Relaxed structures from a DFT study of randomly placed Al atoms on Zr sites in ZrN (Fm-3m); 12.0 per 100 lattice sites, or 24% of the Zr sites

They can include metastable forms, forms that only their symmetry keeps from distorting, and reference structures, such as a clean host or a free molecule. Many lattices were held, and may come from another functional. Learned potentials proposed many of the starting structures, and made any amorphous part.

A periodic cell (25 Al, 104 N and 79 Zr atoms), relaxed in PBEsol with the lattice free:
208
Lattice="6.7167 -8.9456 6.6898 -11.1503 -6.683 -0.0092 4.4707 -6.7159 -11.1515" pbc="T T T"
Zr 4.47 -6.715 -11.146
N -4.438 -15.77 -9.077
N -2.229 -13.401 -9.104
Zr -4.443 -13.426 -8.935
Zr -0.01 -13.402 -8.908
Zr -2.216 -11.156 -8.926
Zr 2.228 -11.133 -8.911
Zr 4.489 -8.953 -8.922
N -2.228 -8.923 -8.906
Zr -0.004 -8.906 -8.908
Zr 2.23 -6.713 -8.941
N 4.471 -6.722 -8.926
N -4.441 -11.167 -8.761
N 0.007 -11.156 -8.79
N 2.234 -8.924 -8.783
N -0.148 -17.879 -6.689
Zr -4.451 -15.641 -6.712
Zr 0.002 -15.634 -6.669
N 2.254 -15.647 -6.678
Zr -2.226 -13.435 -6.712
Zr 2.259 -13.393 -6.658
Zr 6.71 -13.399 -6.682
N -4.439 -13.259 -6.705
N 0.012 -13.242 -6.688
N -6.537 -11.159 -6.67
Al -4.423 -11.182 -6.667
Zr 4.521 -11.186 -6.691
N 6.82 -11.198 -6.689
Al 0.03 -11.14 -6.658
N 2.136 -11.044 -6.664
N 0.113 -9.057 -6.704
N -4.438 -8.98 -6.69
Al 2.21 -8.956 -6.657
N 4.324 -8.976 -6.703
Zr -2.214 -8.914 -6.709
Zr 0.001 -6.696 -6.715
Zr 4.473 -6.742 -6.694
Zr 2.224 -4.494 -6.685
Al -2.286 -17.886 -6.572
N -2.225 -15.79 -6.562
N -2.208 -11.156 -6.589
N 2.206 -6.837 -6.571
N 4.499 -13.413 -6.517
N 6.725 -17.733 -4.565
N -4.286 -11.171 -4.624
Al -2.21 -11.243 -4.557
N -0.129 -11.17 -4.606
N 2.245 -8.821 -4.58
N -4.345 -6.681 -4.613
Zr 2.238 -20.133 -4.468
N -2.336 -17.908 -4.546
Zr 0.026 -17.893 -4.462
N -4.301 -15.812 -4.485
Al -2.25 -15.762 -4.504
N -0.146 -15.656 -4.452
N 8.816 -15.496 -4.455
Zr -4.427 -13.437 -4.497
N -2.203 -13.425 -4.495
Zr 0.049 -13.411 -4.476
N 4.65 -11.335 -4.458
Zr -6.678 -11.165 -4.468
Zr 2.264 -11.194 -4.452
Zr 4.497 -8.981 -4.486
Zr -4.433 -8.9 -4.472
Zr -0.004 -8.927 -4.484
N -2.217 -8.822 -4.498
Al 2.29 -6.763 -4.513
N -0.026 -6.709 -4.508
N 4.354 -6.722 -4.464
Al -2.292 -6.633 -4.547
N 2.244 -4.655 -4.469
Zr 0.009 -4.491 -4.494
N -0.163 -20.112 -4.446
N 2.255 -17.884 -4.449
Zr 4.487 -17.871 -4.43
Zr 2.261 -15.622 -4.448
Al 6.719 -15.59 -4.447
N 4.62 -15.498 -4.432
Al 4.54 -13.408 -4.402
N 6.699 -13.415 -4.371
Al 8.87 -13.419 -4.441
Al 6.754 -11.243 -4.421
N 2.423 -13.41 -4.294
N -6.674 -8.931 -4.287
N -2.205 -11.169 -2.466
N -2.197 -15.657 -2.4
N 6.717 -15.51 -2.365
N 8.81 -13.414 -2.354
N 6.714 -11.331 -2.359
N -2.243 -6.671 -2.423
N 2.241 -6.719 -2.388
Zr -4.424 -15.636 -2.261
N -4.428 -13.405 -2.259
Zr -2.208 -13.405 -2.265
Al 6.725 -13.427 -2.317
Zr -4.44 -11.167 -2.258
Zr 0.027 -11.182 -2.267
Zr -2.235 -8.923 -2.274
N 0.011 -8.933 -2.255
Zr 2.261 -8.946 -2.259
Zr -4.465 -6.68 -2.25
Zr -0.01 -6.695 -2.287
Zr 2.243 -4.491 -2.266
Zr 0.035 -20.121 -2.228
Zr -2.208 -17.894 -2.22
N 0.028 -17.88 -2.227
Zr 2.269 -17.876 -2.21
Zr 0.051 -15.642 -2.236
Zr 4.498 -15.648 -2.235
Al 2.295 -13.436 -2.192
N 4.463 -13.423 -2.199
N 2.261 -11.318 -2.226
Zr 4.48 -11.218 -2.232
Al -6.706 -8.959 -2.164
N 4.5 -8.979 -2.243
N -4.61 -8.921 -2.248
Zr 4.492 -6.732 -2.239
Zr -2.224 -4.424 -2.224
N 0.011 -4.304 -2.249
Al 0.129 -2.235 -2.199
N 2.286 -15.524 -2.087
N 0.169 -13.408 -2.14
N -6.697 -11.04 -2.108
N -8.89 -8.937 -2.142
N -6.683 -6.699 -2.123
N 6.593 -13.446 -0.191
N 0.153 -2.232 -0.156
N 2.246 -13.473 -0.102
Al 0.091 -13.43 -0.112
N -6.792 -8.93 -0.118
Al -6.721 -6.683 -0.062
N -6.707 -4.571 -0.122
N -2.189 -17.889 -0.023
Zr 0.037 -17.878 0.004
N -4.417 -15.652 -0.016
Zr -2.172 -15.655 0.005
N 0.198 -15.502 0.022
Al 2.289 -15.464 -0.01
Al 4.508 -13.454 -0.039
Zr -4.434 -13.389 -0.02
N -2.003 -13.429 -0.024
N 4.485 -11.361 0.005
N 0.028 -11.341 -0.019
Zr -2.222 -11.182 -0.029
Zr 2.258 -11.186 -0.011
Zr 6.73 -11.229 -0.016
Al -6.733 -11.106 -0.047
N -4.632 -11.139 -0.012
N 2.233 -8.953 -0.008
Zr 4.48 -8.956 0.004
Al -8.84 -8.945 -0.045
Zr -4.487 -8.907 -0.036
N -2.247 -8.914 -0.014
Zr 0.001 -8.934 -0.02
N -8.79 -6.825 -0.009
N -4.615 -6.667 -0.006
Zr -2.241 -6.664 -0.013
N 0.01 -6.69 -0.017
Zr 2.257 -6.723 0.025
N 4.481 -6.556 0.01
Zr -4.448 -4.436 -0.02
N -2.212 -4.433 -0.005
Zr 0 -4.44 -0.011
Zr -2.234 -2.207 0
N 4.373 -15.513 0.093
N 2.373 -4.384 0.083
N 4.49 -13.519 2.079
Al 2.313 -4.424 2.141
Zr -2.173 -17.896 2.2
N -2.178 -15.653 2.238
Zr -4.425 -15.641 2.232
Zr 0.051 -15.637 2.239
N -4.444 -13.39 2.237
Zr -2.183 -13.402 2.221
Zr -4.482 -11.158 2.229
N -2.224 -11.167 2.22
Zr 0.027 -11.19 2.223
Zr 4.478 -11.174 2.245
N -6.801 -11.147 2.215
N -4.495 -8.93 2.213
Zr -2.25 -8.932 2.237
N 0.007 -8.946 2.241
Zr 2.256 -8.947 2.242
N 4.491 -8.94 2.247
N -2.22 -6.671 2.234
N 0.175 -4.465 2.219
N 0.045 -13.415 2.267
Zr 2.256 -13.404 2.252
Zr -6.714 -8.916 2.251
Zr 0.031 -6.687 2.25
Zr 4.467 -6.693 2.253
N 2.25 -6.563 2.252
N 2.25 -11.165 2.386
N 6.731 -11.195 2.395
Zr -2.191 -15.625 4.47
Zr -4.446 -13.402 4.494
N -2.026 -13.404 4.457
Al 0.051 -13.352 4.525
N 2.132 -13.266 4.461
N 0.12 -11.291 4.472
Zr -2.23 -11.184 4.473
N 4.421 -11.163 4.471
Al 2.203 -11.143 4.509
N 6.718 -9.114 4.474
Zr 0.015 -8.912 4.502
Zr 4.477 -8.941 4.486
N 2.246 -9.045 4.585
N 4.458 -6.577 4.621

A periodic cell (25 Al, 104 N and 79 Zr atoms), relaxed in PBEsol with the lattice free:
208
Lattice="-11.1358 0.0029 -6.6893 -4.4839 8.9292 8.9646 4.4718 8.9104 -8.9519" pbc="T T T"
N -6.557 8.814 -13.522
Al -4.505 8.795 -13.464
N -6.648 6.695 -11.311
N -4.451 9.024 -11.289
Zr -8.873 6.686 -11.178
Zr -4.431 6.683 -11.172
N -8.885 8.93 -11.174
Zr -6.638 8.926 -11.191
Zr -2.243 8.918 -11.171
N -0.012 8.931 -11.166
Al -4.402 11.112 -11.199
N -6.528 11.152 -11.177
N -4.291 11.023 -9.032
Zr -6.652 11.156 -8.961
Zr -8.9 13.409 -8.959
Zr -8.909 4.444 -8.9
N -6.484 4.463 -8.926
N -8.876 6.678 -8.939
Zr -6.64 6.685 -8.926
Al -2.309 6.703 -8.906
N -2.359 8.849 -8.935
Zr -8.892 8.917 -8.928
N -6.44 8.91 -8.948
Al -4.374 8.947 -8.854
Zr 0.007 8.911 -8.939
N 2.383 8.91 -8.942
N -8.892 11.169 -8.925
Al -2.203 11.219 -8.949
N -4.322 6.689 -8.831
N -6.679 13.377 -8.785
N -2.09 11.143 -6.856
Al 0.004 11.218 -6.777
N -11.137 2.053 -6.657
Zr -8.919 2.231 -6.658
N -6.69 2.225 -6.682
Zr -11.135 4.431 -6.677
Zr -6.682 4.465 -6.684
Zr -2.211 4.485 -6.703
N -4.445 4.59 -6.665
Zr -8.894 6.662 -6.682
N -6.523 6.7 -6.701
Al -4.385 6.695 -6.713
N -2.311 6.695 -6.743
Zr 0.005 6.711 -6.709
N 2.398 6.685 -6.724
N -4.427 8.809 -6.722
N -8.904 8.914 -6.679
Zr -6.649 8.919 -6.697
Zr -2.197 8.934 -6.722
Zr 2.213 8.899 -6.731
N 0.011 9.076 -6.719
Zr -8.894 11.162 -6.679
Zr -4.414 11.159 -6.698
N -6.659 11.294 -6.699
N 2.132 11.284 -6.741
Zr -2.239 13.349 -6.693
Al -6.742 13.421 -6.691
N -4.593 13.37 -6.716
N -8.826 13.511 -6.68
N -6.838 15.515 -6.69
Al -8.975 15.615 -6.664
N -11.056 15.693 -6.657
Al -11.079 17.743 -6.644
N -8.923 4.442 -6.484
N -4.346 6.689 -4.577
N -0.002 11.152 -4.634
N -6.691 13.387 -4.599
Zr -6.691 2.237 -4.467
N -4.451 2.421 -4.461
N -6.547 4.481 -4.459
Al -4.425 4.539 -4.533
Zr 0.015 4.458 -4.464
N -2.379 4.618 -4.471
Zr -6.681 6.695 -4.461
Al -2.307 6.702 -4.499
N -0.194 6.698 -4.467
N -2.368 8.766 -4.485
N -6.493 8.906 -4.485
Al -4.415 8.865 -4.501
Zr 0.014 8.925 -4.491
N -4.441 10.974 -4.491
Zr -6.678 11.147 -4.454
Zr -2.231 11.159 -4.486
Zr 2.238 11.175 -4.505
Zr -4.466 13.364 -4.469
Zr 0.017 13.385 -4.469
N -11.146 13.532 -4.459
N -4.481 15.604 -4.454
Al -11.091 15.661 -4.505
N -9.051 15.704 -4.534
Zr -11.137 2.241 -4.448
Al -9.065 4.471 -4.407
N -11.152 4.552 -4.44
N -9.043 6.528 -4.45
Al -11.191 6.648 -4.444
Zr -8.912 8.917 -4.442
Zr -11.139 11.145 -4.444
N -8.915 11.153 -4.447
Zr -8.909 13.383 -4.42
Zr -6.718 15.611 -4.428
N -8.928 2.321 -4.341
N -11.145 8.782 -4.336
N -2.227 13.371 -4.332
N -8.918 4.34 -2.372
N -4.452 8.905 -2.357
N -4.453 4.472 -2.28
N -11.166 6.817 -2.329
Al -11.187 8.91 -2.252
N -2.236 2.242 -2.221
Zr 0.01 2.227 -2.199
Zr -4.461 2.251 -2.234
Zr -11.166 4.459 -2.195
Zr -6.675 4.474 -2.232
Zr -2.243 4.467 -2.238
N -0.01 4.456 -2.226
Zr -8.92 6.69 -2.222
N -6.682 6.676 -2.227
Zr -4.461 6.686 -2.209
N -2.23 6.685 -2.242
Zr 0.006 6.676 -2.219
N -9.073 8.929 -2.213
Zr -6.678 8.903 -2.232
Zr -2.244 8.913 -2.225
N -0.006 8.918 -2.234
N -13.271 9.027 -2.189
N -11.266 11.017 -2.201
Al -13.339 11.116 -2.194
Zr -4.453 11.148 -2.235
Zr -8.923 11.17 -2.212
Zr -0.001 11.165 -2.242
N -2.22 11.301 -2.233
N -13.365 13.227 -2.186
Zr -11.135 13.396 -2.216
Zr -6.719 13.41 -2.223
N -4.331 13.39 -2.22
Al -2.203 13.426 -2.219
N -0.113 13.516 -2.218
N -2.116 15.499 -2.192
Zr -4.505 15.619 -2.204
Al -0.011 15.612 -2.162
N -6.788 2.241 -2.09
N -6.705 11.164 -2.059
N -8.926 13.403 -2.053
N -6.711 15.635 -2.043
N -11.175 8.913 -0.082
N -13.382 11.14 -0.071
N -2.239 13.389 -0.119
Zr -2.224 2.212 0.001
N -6.55 4.37 0.016
Zr -8.926 4.464 0.004
N -4.339 6.527 0.019
Zr -11.18 6.687 0.009
N -8.94 6.683 0.02
Zr -6.687 6.67 0.008
N -2.236 8.726 0.013
Zr -13.384 8.91 0.045
Zr -8.958 8.904 0.019
Zr -4.454 8.914 0.027
Zr -0.017 8.923 0.018
N -6.717 9.055 0.013
Zr -11.165 11.15 0.05
Al -6.734 11.161 0.015
N -4.633 11.163 0.01
Zr -2.243 11.15 0.001
N -0.003 11.169 -0.005
N -8.799 11.306 0.043
Al -8.866 13.396 0.039
N -6.831 13.434 0.038
Zr -4.476 13.403 0.019
Zr -0.022 13.386 0.011
N -4.653 15.632 0.042
Zr -2.255 15.628 0.034
N -4.578 2.353 0.087
Al -4.433 4.433 0.134
N -2.343 4.551 0.102
Al -2.227 6.604 0.132
N -0.139 6.666 0.133
N -13.537 6.701 0.171
N -4.369 4.366 2.148
N -6.713 11.191 2.127
Al -2.292 4.48 2.195
N -2.144 6.542 2.163
Zr -2.256 13.391 2.245
Zr -8.942 6.68 2.253
N -6.7 6.684 2.251
Zr -4.469 6.677 2.269
Zr -11.202 8.927 2.281
N -8.952 8.938 2.269
Zr -6.691 8.934 2.256
N -4.465 8.91 2.268
Zr -2.245 8.898 2.254
Zr -4.467 11.143 2.251
Zr -8.948 11.174 2.277
N -4.49 13.392 2.264
N -13.49 8.821 2.394
N -2.23 11.14 2.373
N -2.235 4.483 4.299
Zr -6.701 6.687 4.513
Zr -2.252 6.681 4.503
N -11.371 8.932 4.504
Zr -8.961 8.946 4.511
N -6.701 8.921 4.508
Zr -4.457 8.914 4.5
N -4.333 11.137 4.503
Zr -6.72 11.166 4.518
N -4.469 6.708 4.638
Zr -6.72 8.947 6.755
N -4.484 8.782 6.869

A periodic cell (25 Al, 104 N and 79 Zr atoms), relaxed in PBEsol with the lattice free:
208
Lattice="-0.0154 -8.9252 8.9311 -4.4581 8.9238 8.9374 -13.3872 -2.2466 -2.2251" pbc="T T T"
Zr -11.133 -2.252 -0.009
N -13.378 -2.229 0.017
N -6.715 -0.171 0.004
Zr -8.912 -0.012 0.002
N -8.825 -2.357 0.115
Al -6.779 -2.281 0.063
N -8.918 -4.5 2.148
N -6.855 -2.245 2.142
Zr -11.135 -4.482 2.245
Al -8.896 -2.255 2.228
N -10.967 -2.233 2.248
Zr -4.497 -2.22 2.246
N -2.232 -2.215 2.244
Zr -6.7 -0.003 2.235
Zr -2.251 0.035 2.217
N -4.471 0.183 2.228
N -11.029 2.228 2.248
N -6.74 2.216 2.231
N -13.387 -4.486 2.25
Zr -6.689 -4.491 2.259
Zr -13.381 -2.228 2.271
N -13.389 0.014 2.259
Zr -11.16 0.014 2.265
Al -8.935 2.164 2.275
N -8.928 0.036 2.366
N -8.932 -6.687 4.306
N -8.918 -2.127 4.33
N -8.931 2.114 4.321
N -4.472 2.253 4.321
Zr -6.698 2.229 4.449
Zr -11.149 -6.709 4.481
Zr -13.393 -4.468 4.522
N -11.144 -4.461 4.484
Zr -8.913 -4.46 4.517
Zr -4.481 -4.464 4.494
N -2.233 -4.463 4.501
N -13.377 -2.236 4.505
Zr -11.133 -2.226 4.512
Zr -6.698 -2.218 4.497
N -4.465 -2.234 4.478
Zr -2.237 -2.226 4.487
Zr -13.392 -0.013 4.511
Al -8.921 -0.006 4.484
Zr -4.486 0.01 4.464
N -2.242 0.015 4.492
Zr -15.61 2.217 4.469
Zr -11.158 2.226 4.481
Zr -2.235 2.257 4.461
N -13.409 -6.719 4.607
N -11.044 -0.005 4.632
N -6.821 -0.004 4.609
N -13.379 2.228 4.601
N -6.687 -4.465 4.655
N -8.886 0.013 6.569
Al -11.199 -8.892 6.704
N -9.086 -8.941 6.713
Zr -6.735 -8.949 6.708
N -13.292 -8.801 6.701
N -11.291 -6.8 6.717
N -2.382 -6.8 6.711
Al -13.374 -6.698 6.707
Zr -8.93 -6.703 6.718
Al -4.473 -6.702 6.68
N -6.553 -6.625 6.716
N -13.498 -4.613 6.736
Al -6.623 -4.598 6.75
Zr -11.125 -4.452 6.719
N -8.745 -4.473 6.715
Zr -2.236 -4.476 6.726
Zr -13.386 -2.251 6.736
Zr -8.921 -2.242 6.712
N -6.695 -2.161 6.701
Zr -4.485 -2.228 6.717
Zr -15.59 -0.056 6.732
Al -11.206 -0.003 6.723
Al -6.691 0.042 6.667
N -13.269 0.13 6.736
N -4.589 0.132 6.703
N -11.28 2.099 6.724
N -6.559 2.126 6.688
N -15.447 2.191 6.721
Al -13.35 2.22 6.709
Zr -8.944 2.223 6.701
N -2.421 2.213 6.715
N -4.48 4.272 6.688
Zr -15.586 4.441 6.705
Zr -11.166 4.471 6.699
N -8.932 4.459 6.695
Zr -6.702 4.463 6.673
N -4.556 -4.607 6.836
N -2.246 -2.242 6.849
Zr -2.235 0 6.752
Al -4.493 2.188 6.806
N -13.376 4.295 6.844
N -11.178 6.687 6.751
N -15.613 -2.427 6.87
N -11.15 -2.099 6.86
N -11.163 -8.939 8.829
N -2.254 -8.89 8.789
N -13.406 -6.679 8.837
N -6.594 -4.475 8.794
N -11.166 -0.119 8.813
N -6.709 -0.029 8.769
Zr -13.396 -8.898 8.945
Zr -4.506 -8.906 8.932
Zr -11.155 -6.693 8.941
Zr -6.714 -6.733 8.941
Zr -2.241 -6.667 8.938
Zr -13.397 -4.451 8.935
Zr -8.946 -4.484 8.92
Al -4.538 -4.517 8.908
N -11.175 -4.301 8.937
N -2.178 -4.345 8.939
N -4.341 -2.42 8.943
Zr -6.692 -2.239 8.919
N -15.725 -0.181 8.947
Zr -4.462 -0.055 8.947
Zr -8.934 -0.016 8.906
Zr -15.593 2.211 8.947
Zr -11.152 2.214 8.948
N -8.935 2.227 8.934
Zr -6.71 2.195 8.929
N -4.447 2.203 8.933
Zr -17.821 4.435 8.944
Zr -4.437 4.446 8.929
N -15.458 4.45 8.936
Zr -8.952 4.468 8.928
N -6.696 4.464 8.916
N -11.266 4.567 8.948
N -9.096 6.698 8.941
Zr -6.696 6.726 8.917
N -4.455 6.687 8.936
N -4.464 -6.571 9.007
N -15.643 -4.345 8.96
Al -15.682 -2.297 8.963
Al -2.242 -2.286 8.951
Al -11.148 -2.206 8.954
Zr -13.394 -0.03 8.956
N -13.368 2.323 9.03
Al -13.345 4.446 8.981
N -8.93 -6.729 9.122
N -9.056 -2.255 9.081
N -13.338 -2.216 9.08
N -4.49 -4.593 11.012
Al -4.434 -6.649 11.123
Al -15.604 -4.417 11.142
N -15.498 -2.355 11.056
Al -13.435 -2.299 11.121
N -6.888 -2.262 11.138
N -11.173 -2.243 11.13
Al -8.984 -2.205 11.135
Zr -4.498 -2.24 11.148
N -8.939 -0.146 11.134
Zr -11.18 0.017 11.15
Zr -6.691 -0.033 11.147
Al -13.384 2.304 11.145
Zr -13.405 -6.688 11.179
N -2.373 -6.652 11.156
N -15.625 -6.517 11.154
Zr -11.171 -4.489 11.163
N -8.947 -4.526 11.157
Zr -6.714 -4.48 11.154
N -13.519 -4.368 11.169
Zr -2.251 -4.429 11.156
Zr -15.609 -0.028 11.172
N -13.394 -0.029 11.167
N -4.351 0.113 11.169
Zr -17.833 2.189 11.19
N -15.454 2.2 11.171
N -11.315 2.224 11.17
Zr -8.94 2.193 11.158
N -6.544 2.196 11.156
Al -4.422 2.176 11.183
N -4.44 4.281 11.162
N -8.926 4.446 11.181
Zr -6.693 4.443 11.189
N -9.092 -2.257 13.216
N -13.264 -2.236 13.226
Al -11.184 -2.234 13.215
N -15.637 -4.461 13.265
N -4.45 2.212 13.268
Zr -13.41 -4.454 13.399
Zr -8.96 -4.462 13.383
N -6.725 -4.473 13.381
Zr -4.484 -4.453 13.379
N -11.182 -4.301 13.4
Zr -15.608 -2.247 13.41
Zr -6.711 -2.241 13.368
N -4.327 -2.226 13.374
N -11.162 -0.179 13.398
Zr -17.848 -0.021 13.396
Zr -13.393 -0.025 13.402
Zr -8.937 -0.018 13.381
Zr -4.478 -0.016 13.396
Zr -11.178 2.203 13.411
Zr -6.687 2.216 13.406
N -15.628 -0.021 13.535
N -6.702 -0.017 13.517
N -8.93 2.229 13.513
Zr -13.392 -2.252 15.622
Zr -17.843 -2.244 15.622
Zr -8.978 -2.234 15.624
Zr -4.485 -2.218 15.619
N -15.622 -2.113 15.638
N -6.734 -2.085 15.615
Al -6.764 0.042 15.64
N -4.607 0.008 15.624
N -8.851 0.147 15.634

A periodic cell (104 N and 104 Zr atoms), relaxed in PBEsol with the lattice free:
208
Lattice="6.8369 -9.1067 6.8385 -11.3824 -6.8222 -0.0022 4.5555 -6.8297 -11.3947" pbc="T T T"
N -4.548 -15.929 -9.117
Zr -4.549 -13.653 -9.117
N -2.272 -13.655 -9.117
Zr 0.005 -13.655 -9.116
N -4.55 -11.378 -9.117
Zr -2.273 -11.378 -9.117
N 0.004 -11.38 -9.117
Zr 2.281 -11.38 -9.116
N -2.274 -9.103 -9.117
Zr 0.003 -9.103 -9.116
N 2.28 -9.105 -9.116
Zr 4.557 -9.106 -9.115
Zr 2.279 -6.829 -9.116
N 4.556 -6.83 -9.116
Zr -2.27 -18.206 -6.838
N 0.008 -18.207 -6.837
Zr -4.548 -15.929 -6.838
N -2.27 -15.93 -6.838
Zr 0.006 -15.931 -6.837
N 2.284 -15.933 -6.837
N -4.549 -13.653 -6.838
Zr -2.272 -13.654 -6.838
N 0.006 -13.656 -6.837
Zr 2.282 -13.656 -6.837
N 4.56 -13.658 -6.837
Zr 6.837 -13.658 -6.836
N -6.827 -11.377 -6.839
Zr -4.55 -11.377 -6.838
N -2.273 -11.379 -6.838
Zr 0.004 -11.379 -6.837
N 2.282 -11.381 -6.837
Zr 4.558 -11.381 -6.836
N 6.836 -11.383 -6.836
N -4.551 -9.102 -6.838
Zr -2.274 -9.102 -6.838
N 0.003 -9.104 -6.838
Zr 2.28 -9.104 -6.837
N 4.558 -9.106 -6.837
Zr 0.002 -6.827 -6.837
N 2.279 -6.829 -6.837
Zr 4.556 -6.829 -6.836
Zr 2.278 -4.553 -6.837
N 0.009 -20.483 -4.558
Zr 2.286 -20.484 -4.558
N -2.269 -18.206 -4.559
Zr 0.008 -18.207 -4.558
N 2.285 -18.209 -4.558
Zr 4.562 -18.209 -4.557
N 6.84 -18.211 -4.557
N -4.547 -15.929 -4.559
Zr -2.271 -15.93 -4.558
N 0.007 -15.932 -4.558
Zr 2.284 -15.932 -4.558
N 4.561 -15.934 -4.558
Zr 6.838 -15.934 -4.557
N 9.116 -15.936 -4.557
Zr -4.549 -13.653 -4.559
N -2.271 -13.654 -4.559
Zr 0.005 -13.655 -4.558
N 2.283 -13.657 -4.558
Zr 4.56 -13.657 -4.557
N 6.837 -13.659 -4.557
Zr 9.114 -13.659 -4.556
Zr -6.827 -11.376 -4.559
N -4.55 -11.377 -4.559
Zr -2.273 -11.378 -4.559
N 0.004 -11.38 -4.558
Zr 2.281 -11.38 -4.558
N 4.559 -11.382 -4.558
Zr 6.836 -11.382 -4.557
N -6.828 -9.101 -4.56
Zr -4.551 -9.101 -4.559
N -2.274 -9.103 -4.559
Zr 0.003 -9.103 -4.558
N 2.281 -9.105 -4.558
Zr 4.557 -9.105 -4.557
N -4.552 -6.826 -4.559
Zr -2.275 -6.826 -4.559
N 0.002 -6.828 -4.559
Zr 2.279 -6.828 -4.558
N 4.557 -6.83 -4.558
Zr 0.001 -4.551 -4.558
N 2.278 -4.553 -4.558
Zr 0.009 -20.483 -2.279
Zr -2.269 -18.206 -2.28
N 0.009 -18.207 -2.279
Zr 2.285 -18.208 -2.279
Zr -4.548 -15.928 -2.28
N -2.27 -15.93 -2.28
Zr 0.007 -15.931 -2.279
N 2.284 -15.933 -2.279
Zr 4.561 -15.933 -2.278
N 6.839 -15.935 -2.278
N -4.548 -13.653 -2.28
Zr -2.272 -13.654 -2.28
N 0.006 -13.656 -2.279
Zr 2.283 -13.656 -2.279
N 4.56 -13.658 -2.279
Zr 6.837 -13.658 -2.278
N 9.115 -13.66 -2.278
N -6.826 -11.376 -2.28
Zr -4.55 -11.377 -2.28
N -2.272 -11.379 -2.28
Zr 0.004 -11.379 -2.279
N 2.282 -11.381 -2.279
Zr 4.559 -11.381 -2.278
N 6.836 -11.383 -2.278
N -9.104 -9.1 -2.281
Zr -6.828 -9.1 -2.28
N -4.55 -9.102 -2.28
Zr -2.274 -9.102 -2.279
N 0.004 -9.104 -2.279
Zr 2.281 -9.104 -2.279
N 4.558 -9.106 -2.279
N -6.828 -6.825 -2.28
Zr -4.552 -6.825 -2.28
N -2.274 -6.827 -2.28
Zr 0.002 -6.827 -2.279
N 2.28 -6.829 -2.279
Zr 4.556 -6.829 -2.278
Zr -2.276 -4.55 -2.28
N 0.002 -4.552 -2.279
Zr 2.278 -4.552 -2.279
Zr 0 -2.276 -2.279
N -2.269 -18.206 -0.001
Zr 0.008 -18.207 0
N -4.547 -15.929 -0.001
Zr -2.27 -15.93 -0.001
N 0.007 -15.931 0
Zr 2.284 -15.932 0
N 4.562 -15.933 0.001
Zr -4.548 -13.653 -0.001
N -2.271 -13.654 -0.001
Zr 0.006 -13.655 0
N 2.283 -13.657 0
Zr 4.56 -13.657 0.001
N 6.838 -13.659 0.001
Zr -6.826 -11.376 -0.001
N -4.549 -11.378 -0.001
Zr -2.272 -11.378 0
N 0.005 -11.38 0
Zr 2.282 -11.38 0
N 4.56 -11.382 0
Zr 6.836 -11.382 0.001
Zr -9.104 -9.099 -0.002
N -6.827 -9.101 -0.001
Zr -4.55 -9.101 -0.001
N -2.273 -9.103 -0.001
Zr 0.004 -9.103 0
N 2.281 -9.105 0
Zr 4.558 -9.105 0.001
N -9.105 -6.824 -0.002
Zr -6.828 -6.824 -0.001
N -4.551 -6.826 -0.001
Zr -2.274 -6.826 0
N 0.003 -6.828 0
Zr 2.28 -6.828 0
N 4.558 -6.83 0.001
N -2.275 -4.551 -0.001
Zr 0.002 -4.552 0
N 2.28 -4.553 0
N -6.829 -4.549 -0.001
Zr -4.552 -4.549 -0.001
Zr -2.276 -2.275 0
N 0.002 -2.276 0
Zr 0 0 0
Zr -2.269 -18.205 2.279
Zr -4.547 -15.929 2.278
N -2.269 -15.93 2.278
Zr 0.007 -15.931 2.279
N -4.547 -13.653 2.278
Zr -2.271 -13.654 2.279
N 0.007 -13.655 2.279
Zr 2.283 -13.656 2.279
N 4.561 -13.657 2.28
N -6.825 -11.376 2.278
Zr -4.549 -11.377 2.278
N -2.271 -11.379 2.279
Zr 0.006 -11.379 2.279
N 2.283 -11.381 2.279
Zr 4.56 -11.381 2.28
N 6.837 -11.383 2.28
Zr -6.827 -9.1 2.278
N -4.549 -9.102 2.278
Zr -2.272 -9.102 2.279
N 0.005 -9.104 2.279
Zr 2.282 -9.104 2.28
N 4.559 -9.106 2.28
N -2.273 -6.827 2.279
Zr 0.004 -6.827 2.279
N 2.281 -6.829 2.279
Zr 4.558 -6.829 2.28
N 0.003 -4.552 2.279
Zr 2.28 -4.553 2.28
N -4.545 -15.929 4.557
Zr -2.269 -15.93 4.558
Zr -4.547 -13.653 4.557
N -2.269 -13.655 4.558
Zr 0.007 -13.655 4.558
N 2.285 -13.657 4.558
Zr -2.271 -11.378 4.558
N 0.007 -11.38 4.558
Zr 2.283 -11.38 4.559
N 4.561 -11.382 4.559
Zr 0.005 -9.103 4.558
N 2.283 -9.105 4.558
Zr 4.559 -9.105 4.559
N 4.559 -6.83 4.559
